Relaxed structures from a DFT study of ZnEt2 adsorbed on fluorinated rutile TiO2(110), with 5.2 terminal F and 5.2 bridging F per nm²

They can include metastable forms and reference structures, such as a clean host or a free molecule. Learned potentials proposed many of the starting structures, and made any amorphous part.

A slab (C4F12H22O72Ti36Zn, net moment 2 μB), relaxed in r2SCAN+rVV10 with the first 54 atoms held:
147
Lattice="10.9719 0 0 3.3121 10.4601 0 0 0 35" pbc="T T F"
H 0.694 0.504 5
H 3.074 2.247 5
H 5.455 3.991 5
H 7.835 5.734 5
H 10.216 7.477 5
H 12.597 9.221 5
H 6.2 1.511 5.433
O 2.484 1.582 5.391
O 4.865 3.325 5.391
H 8.581 3.255 5.433
H 10.962 4.998 5.433
O 7.245 5.068 5.391
H 2.371 6.741 5.433
O 9.626 6.812 5.391
H 4.751 8.485 5.433
O 12.007 8.555 5.391
H 7.132 10.228 5.433
O 3.415 10.299 5.391
O 6.676 0.872 6.001
O 9.057 2.615 6.001
O 11.438 4.358 6.001
O 2.846 6.102 6.001
O 5.227 7.845 6.001
O 7.608 9.588 6.001
Ti 0 0 7.27
Ti 5.486 0 7.27
O 9.032 0.152 7.27
O 4.321 1.591 7.27
Ti 2.381 1.743 7.27
Ti 7.867 1.743 7.27
O 11.413 1.895 7.27
O 6.701 3.335 7.27
Ti 4.761 3.487 7.27
Ti 10.247 3.487 7.27
O 2.821 3.639 7.27
O 9.082 5.078 7.27
Ti 1.656 5.23 7.27
Ti 7.142 5.23 7.27
O 5.202 5.382 7.27
O 11.463 6.821 7.27
Ti 4.037 6.973 7.27
Ti 9.523 6.973 7.27
O 7.583 7.125 7.27
O 2.871 8.565 7.27
Ti 6.417 8.717 7.27
Ti 11.903 8.717 7.27
O 9.963 8.869 7.27
O 5.252 10.308 7.27
O 6.676 0.872 8.538
O 9.057 2.615 8.538
O 11.438 4.358 8.538
O 2.846 6.102 8.538
O 5.227 7.845 8.538
O 7.608 9.588 8.538
O 2.403 1.736 9.3
O 4.779 3.475 9.3
O 7.157 5.218 9.302
O 9.544 6.965 9.305
O 11.921 8.706 9.304
O 3.338 10.454 9.302
O 8.623 0.724 10.537
Ti 1.165 0.831 10.546
Ti 6.689 0.864 10.472
O 11.004 2.467 10.538
Ti 3.589 2.607 10.507
Ti 9.07 2.605 10.472
O 2.412 4.208 10.539
Ti 11.45 4.348 10.47
Ti 6.017 4.385 10.544
O 9.52 4.489 10.549
O 4.792 5.952 10.537
Ti 2.861 6.093 10.471
O 7.172 7.696 10.539
Ti 5.24 7.836 10.473
Ti 10.733 7.838 10.533
O 3.312 7.978 10.55
O 9.553 9.441 10.54
Ti 7.621 9.578 10.472
O 4.759 1.005 10.551
O 7.138 2.747 10.55
Ti 8.373 6.109 10.635
O 11.903 6.233 10.552
Ti 13.092 9.567 10.634
O 5.692 9.722 10.55
O 2.403 1.74 11.843
O 4.768 3.481 11.847
O 7.155 5.222 11.84
O 9.535 6.965 11.843
O 11.922 8.715 11.842
O 3.329 10.457 11.84
O 6.704 0.859 12.523
O 9.073 2.603 12.526
O 11.445 4.346 12.519
O 2.87 6.099 12.522
O 5.245 7.832 12.529
O 7.624 9.569 12.524
Ti 5.485 0.014 13.697
Ti 7.911 1.696 13.711
Ti 4.804 3.481 13.749
Ti 10.236 3.51 13.707
Ti 1.692 5.195 13.685
Ti 4.04 6.988 13.715
Ti 6.452 8.68 13.712
O 9.036 0.173 13.813
O 4.367 1.553 13.779
Ti 2.374 1.724 13.752
O 11.421 1.907 13.82
O 6.724 3.303 13.824
O 2.809 3.658 13.787
O 9.113 5.036 13.808
O 5.205 5.391 13.82
O 11.495 6.792 13.807
O 7.575 7.139 13.818
O 2.915 8.531 13.816
O 9.966 8.877 13.815
O 5.284 10.279 13.814
Ti 7.143 5.212 13.95
Ti 9.553 6.98 13.922
Ti 11.908 8.687 13.922
Ti 3.346 10.458 13.949
F 6.694 0.857 15.029
F 9.076 2.606 15.037
F 11.457 4.356 15.025
F 2.858 6.08 15.033
F 5.244 7.836 15.039
F 7.626 9.587 15.033
F 0.014 0 15.71
F 2.478 1.762 15.655
F 4.684 3.455 15.667
F 7.167 5.216 15.71
F 9.535 6.942 15.685
F 11.934 8.716 15.685
H 11.342 2.783 17.111
Zn 3.355 2.928 17.07
H 1.865 4.893 17.096
H 4.921 0.343 17.194
H 6.093 1.645 17.439
C 5.327 1.042 17.927
C 1.918 4.114 17.86
C 11.626 3.308 18.023
H 10.79 3.97 18.283
C 4.258 1.884 18.571
H 5.836 0.434 18.689
H 11.716 2.569 18.821
H 2.32 4.516 18.788
H 3.427 1.327 19.004
H 4.621 2.645 19.259

A slab (C4F12H22O72Ti36Zn), relaxed in r2SCAN+rVV10 with the first 54 atoms held:
147
Lattice="10.9719 0 0 3.3121 10.4601 0 0 0 35" pbc="T T F"
H 0.694 0.504 5
H 3.074 2.247 5
H 5.455 3.991 5
H 7.835 5.734 5
H 10.216 7.477 5
H 12.597 9.221 5
H 6.2 1.511 5.433
O 2.484 1.582 5.391
O 4.865 3.325 5.391
H 8.581 3.255 5.433
H 10.962 4.998 5.433
O 7.245 5.068 5.391
H 2.371 6.741 5.433
O 9.626 6.812 5.391
H 4.751 8.485 5.433
O 12.007 8.555 5.391
H 7.132 10.228 5.433
O 3.415 10.299 5.391
O 6.676 0.872 6.001
O 9.057 2.615 6.001
O 11.438 4.358 6.001
O 2.846 6.102 6.001
O 5.227 7.845 6.001
O 7.608 9.588 6.001
Ti 0 0 7.27
Ti 5.486 0 7.27
O 9.032 0.152 7.27
O 4.321 1.591 7.27
Ti 2.381 1.743 7.27
Ti 7.867 1.743 7.27
O 11.413 1.895 7.27
O 6.701 3.335 7.27
Ti 4.761 3.487 7.27
Ti 10.247 3.487 7.27
O 2.821 3.639 7.27
O 9.082 5.078 7.27
Ti 1.656 5.23 7.27
Ti 7.142 5.23 7.27
O 5.202 5.382 7.27
O 11.463 6.821 7.27
Ti 4.037 6.973 7.27
Ti 9.523 6.973 7.27
O 7.583 7.125 7.27
O 2.871 8.565 7.27
Ti 6.417 8.717 7.27
Ti 11.903 8.717 7.27
O 9.963 8.869 7.27
O 5.252 10.308 7.27
O 6.676 0.872 8.538
O 9.057 2.615 8.538
O 11.438 4.358 8.538
O 2.846 6.102 8.538
O 5.227 7.845 8.538
O 7.608 9.588 8.538
O 2.403 1.736 9.305
O 4.779 3.476 9.305
O 7.165 5.224 9.301
O 9.545 6.964 9.297
O 11.921 8.707 9.297
O 3.329 10.448 9.301
O 8.622 0.722 10.538
Ti 6.691 0.863 10.472
O 11.002 2.466 10.538
Ti 3.591 2.608 10.537
Ti 9.07 2.606 10.473
O 2.411 4.211 10.541
Ti 11.45 4.348 10.473
O 4.792 5.954 10.539
Ti 2.861 6.093 10.472
Ti 8.305 6.061 10.544
O 7.174 7.697 10.537
Ti 5.24 7.836 10.473
Ti 10.733 7.838 10.499
O 3.309 7.977 10.549
O 9.556 9.439 10.538
Ti 7.62 9.578 10.472
Ti 13.161 9.616 10.545
Ti 1.232 0.881 10.632
O 4.76 1.002 10.553
O 7.142 2.748 10.55
Ti 5.95 4.335 10.633
O 9.522 4.492 10.55
O 11.9 6.235 10.551
O 5.691 9.72 10.551
O 2.392 1.737 11.844
O 4.78 3.484 11.844
O 7.16 5.226 11.839
O 9.539 6.977 11.838
O 11.916 8.704 11.838
O 3.324 10.455 11.839
O 6.696 0.871 12.524
O 9.075 2.603 12.53
O 11.454 4.334 12.525
O 2.872 6.089 12.525
O 5.245 7.833 12.528
O 7.618 9.576 12.525
Ti 7.858 1.77 13.713
Ti 10.287 3.442 13.713
Ti 12.628 5.242 13.697
Ti 9.53 6.941 13.74
Ti 4.065 6.95 13.714
Ti 6.42 8.722 13.713
Ti 11.927 8.733 13.741
Ti 8.828 10.432 13.695
O 9.031 0.157 13.82
O 4.353 1.561 13.811
O 11.406 1.909 13.818
O 6.743 3.302 13.812
O 2.824 3.65 13.818
O 9.117 5.054 13.814
O 5.204 5.403 13.822
O 11.495 6.775 13.774
O 7.582 7.134 13.81
O 2.906 8.536 13.805
O 9.966 8.896 13.78
O 5.284 10.267 13.816
Ti 2.418 1.736 13.925
Ti 4.756 3.477 13.925
Ti 7.167 5.234 13.948
Ti 3.32 10.437 13.948
F 6.691 0.854 15.037
F 9.073 2.606 15.042
F 11.455 4.359 15.037
F 2.847 6.097 15.036
F 5.243 7.836 15.039
F 7.638 9.575 15.036
F 9.568 7.038 15.643
F 11.898 8.627 15.643
F 2.386 1.725 15.688
F 4.797 3.477 15.688
F 7.174 5.213 15.71
F 3.319 10.451 15.71
Zn 10.72 7.849 17.09
H 8.258 0.269 17.204
H 9.904 4.958 17.234
H 9.214 9.727 17.344
H 12.239 5.993 17.424
C 11.421 6.241 18.108
C 10.009 9.485 18.057
C 7.782 0.062 18.163
C 10.343 5.195 18.203
H 7.357 1.01 18.52
H 10.764 4.262 18.601
H 9.537 5.496 18.875
H 11.872 10.23 18.87
H 9.594 9.152 19.005
H 11.805 6.597 19.061

A slab (C4F12H22O72Ti36Zn, net moment 2 μB), relaxed in r2SCAN+rVV10 with the first 54 atoms held:
147
Lattice="10.9719 0 0 3.3121 10.4601 0 0 0 35" pbc="T T F"
H 0.694 0.504 5
H 3.074 2.247 5
H 5.455 3.991 5
H 7.835 5.734 5
H 10.216 7.477 5
H 12.597 9.221 5
H 6.2 1.511 5.433
O 2.484 1.582 5.391
O 4.865 3.325 5.391
H 8.581 3.255 5.433
H 10.962 4.998 5.433
O 7.245 5.068 5.391
H 2.371 6.741 5.433
O 9.626 6.812 5.391
H 4.751 8.485 5.433
O 12.007 8.555 5.391
H 7.132 10.228 5.433
O 3.415 10.299 5.391
O 6.676 0.872 6.001
O 9.057 2.615 6.001
O 11.438 4.358 6.001
O 2.846 6.102 6.001
O 5.227 7.845 6.001
O 7.608 9.588 6.001
Ti 0 0 7.27
Ti 5.486 0 7.27
O 9.032 0.152 7.27
O 4.321 1.591 7.27
Ti 2.381 1.743 7.27
Ti 7.867 1.743 7.27
O 11.413 1.895 7.27
O 6.701 3.335 7.27
Ti 4.761 3.487 7.27
Ti 10.247 3.487 7.27
O 2.821 3.639 7.27
O 9.082 5.078 7.27
Ti 1.656 5.23 7.27
Ti 7.142 5.23 7.27
O 5.202 5.382 7.27
O 11.463 6.821 7.27
Ti 4.037 6.973 7.27
Ti 9.523 6.973 7.27
O 7.583 7.125 7.27
O 2.871 8.565 7.27
Ti 6.417 8.717 7.27
Ti 11.903 8.717 7.27
O 9.963 8.869 7.27
O 5.252 10.308 7.27
O 6.676 0.872 8.538
O 9.057 2.615 8.538
O 11.438 4.358 8.538
O 2.846 6.102 8.538
O 5.227 7.845 8.538
O 7.608 9.588 8.538
O 2.401 1.732 9.308
O 4.782 3.476 9.307
O 7.162 5.219 9.311
O 9.543 6.967 9.318
O 11.92 8.708 9.318
O 3.334 10.45 9.311
Ti 6.696 0.87 10.447
Ti 7.612 9.575 10.447
O 8.624 0.724 10.538
Ti 1.141 0.811 10.546
O 11.009 2.464 10.544
Ti 3.593 2.602 10.465
Ti 9.077 2.606 10.467
O 2.417 4.202 10.543
Ti 11.454 4.349 10.473
Ti 6.042 4.4 10.545
O 4.792 5.946 10.543
Ti 2.859 6.089 10.473
O 7.171 7.694 10.538
Ti 5.238 7.829 10.467
Ti 10.73 7.84 10.537
O 4.757 1.007 10.556
O 7.14 2.752 10.55
O 9.521 4.492 10.561
O 11.902 6.233 10.561
O 3.309 7.978 10.562
O 9.551 9.443 10.558
O 5.686 9.721 10.55
Ti 8.384 6.117 10.651
Ti 13.08 9.557 10.651
O 0.011 0.005 11.854
O 2.41 1.739 11.86
O 4.77 3.469 11.859
O 7.148 5.231 11.854
O 9.534 6.969 11.86
O 11.918 8.716 11.86
O 6.723 0.882 12.507
O 9.082 2.603 12.537
O 11.457 4.341 12.535
O 2.869 6.086 12.535
O 5.244 7.826 12.539
O 7.593 9.555 12.51
Ti 8.857 10.391 13.556
Ti 2.341 1.751 13.701
Ti 7.9 1.772 13.726
Ti 4.777 3.537 13.699
Ti 10.258 3.511 13.729
Ti 1.661 5.236 13.732
Ti 4.022 6.979 13.729
Ti 6.391 8.702 13.731
O 6.741 3.309 13.812
O 2.827 3.643 13.844
O 9.114 5.047 13.833
O 11.5 6.786 13.826
O 2.903 8.534 13.835
O 9.956 8.89 13.799
O 5.275 10.27 13.813
O 9.02 0.178 13.854
O 4.374 1.536 13.868
O 11.42 1.916 13.863
O 5.194 5.391 13.862
Ti 9.533 6.959 13.942
O 7.574 7.153 13.857
Ti 11.926 8.712 13.941
Ti 0.004 0 13.976
Ti 7.154 5.235 13.976
F 6.597 0.868 15.051
F 9.064 2.613 15.068
F 11.454 4.353 15.062
F 2.859 6.092 15.061
F 5.236 7.845 15.068
F 7.645 9.674 15.059
F 2.533 1.612 15.707
F 4.85 3.324 15.712
F 7.168 5.189 15.739
F 9.546 6.995 15.708
F 11.884 8.721 15.708
F 3.347 10.439 15.74
Zn 4.432 1.468 15.929
H 5.207 0.273 17.052
H 6.424 2.624 17.436
H 7.437 1.187 17.625
H 2.629 0.071 17.673
C 5.339 0.819 18.038
C 6.571 1.715 18.023
H 3.773 2.357 17.98
C 2.882 0.494 18.648
C 4.051 1.467 18.566
H 8.846 10.378 18.631
H 1.986 0.992 19.017
H 6.798 2.021 19.046
H 6.429 10.127 19.321
H 4.286 1.865 19.557

A slab (F12H12O72Ti36), relaxed in r2SCAN+rVV10 with the first 54 atoms held:
132
Lattice="10.9719 0 0 3.3121 10.4601 0 0 0 28" pbc="T T F"
H 0.694 0.504 5
H 3.074 2.247 5
H 5.455 3.991 5
H 7.835 5.734 5
H 10.216 7.477 5
H 12.597 9.221 5
H 6.2 1.511 5.433
O 2.484 1.582 5.391
O 4.865 3.325 5.391
H 8.581 3.255 5.433
H 10.962 4.998 5.433
O 7.245 5.068 5.391
H 2.371 6.741 5.433
O 9.626 6.812 5.391
H 4.751 8.485 5.433
O 12.007 8.555 5.391
H 7.132 10.228 5.433
O 3.415 10.299 5.391
O 6.676 0.872 6.001
O 9.057 2.615 6.001
O 11.438 4.358 6.001
O 2.846 6.102 6.001
O 5.227 7.845 6.001
O 7.608 9.588 6.001
Ti 0 0 7.27
Ti 5.486 0 7.27
O 9.032 0.152 7.27
O 4.321 1.591 7.27
Ti 2.381 1.743 7.27
Ti 7.867 1.743 7.27
O 11.413 1.895 7.27
O 6.701 3.335 7.27
Ti 4.761 3.487 7.27
Ti 10.247 3.487 7.27
O 2.821 3.639 7.27
O 9.082 5.078 7.27
Ti 1.656 5.23 7.27
Ti 7.142 5.23 7.27
O 5.202 5.382 7.27
O 11.463 6.821 7.27
Ti 4.037 6.973 7.27
Ti 9.523 6.973 7.27
O 7.583 7.125 7.27
O 2.871 8.565 7.27
Ti 6.417 8.717 7.27
Ti 11.903 8.717 7.27
O 9.963 8.869 7.27
O 5.252 10.308 7.27
O 6.676 0.872 8.538
O 9.057 2.615 8.538
O 11.438 4.358 8.538
O 2.846 6.102 8.538
O 5.227 7.845 8.538
O 7.608 9.588 8.538
O 2.406 1.735 9.279
O 4.781 3.474 9.279
O 7.167 5.221 9.28
O 9.543 6.961 9.28
O 11.928 8.709 9.28
O 3.332 10.447 9.279
O 8.622 0.725 10.53
Ti 6.689 0.86 10.497
O 4.763 0.999 10.544
O 11.002 2.468 10.528
Ti 3.596 2.61 10.545
Ti 9.069 2.605 10.497
O 7.144 2.743 10.542
O 2.411 4.212 10.53
Ti 11.45 4.347 10.497
O 9.525 4.486 10.544
O 4.792 5.955 10.528
Ti 2.859 6.091 10.497
Ti 8.356 6.098 10.545
O 11.906 6.229 10.544
O 7.172 7.699 10.53
Ti 5.239 7.835 10.497
O 3.314 7.973 10.545
O 9.553 9.442 10.53
Ti 7.621 9.577 10.497
Ti 13.118 9.584 10.545
O 5.695 9.716 10.542
Ti 1.214 0.868 10.597
Ti 5.976 4.354 10.597
Ti 10.738 7.84 10.599
O 2.396 1.736 11.816
O 4.781 3.483 11.815
O 7.157 5.223 11.816
O 9.542 6.971 11.816
O 11.918 8.71 11.817
O 3.331 10.457 11.816
O 6.697 0.857 12.522
O 9.078 2.6 12.522
O 11.459 4.343 12.522
O 2.868 6.086 12.522
O 5.248 7.83 12.522
O 7.629 9.573 12.522
Ti 7.865 1.759 13.713
Ti 10.286 3.448 13.713
Ti 12.625 5.248 13.714
Ti 4.075 6.934 13.713
Ti 6.416 8.733 13.713
Ti 8.839 10.418 13.714
O 9.034 0.162 13.797
O 4.357 1.556 13.79
O 11.408 1.916 13.785
O 6.746 3.29 13.778
O 2.824 3.649 13.797
O 9.119 5.043 13.79
O 5.199 5.404 13.786
O 11.507 6.775 13.778
O 7.586 7.136 13.797
O 2.908 8.529 13.79
O 9.959 8.891 13.785
O 5.295 10.262 13.778
Ti 2.415 1.744 13.901
Ti 4.763 3.461 13.9
Ti 7.173 5.229 13.902
Ti 9.524 6.948 13.901
Ti 11.938 8.717 13.901
Ti 3.316 10.437 13.901
F 6.695 0.861 15.022
F 9.075 2.604 15.021
F 11.456 4.348 15.021
F 2.864 6.092 15.021
F 5.245 7.834 15.021
F 7.626 9.576 15.022
F 2.385 1.714 15.655
F 4.804 3.485 15.655
F 7.151 5.203 15.656
F 9.565 6.973 15.655
F 11.907 8.686 15.655
F 3.351 10.456 15.655
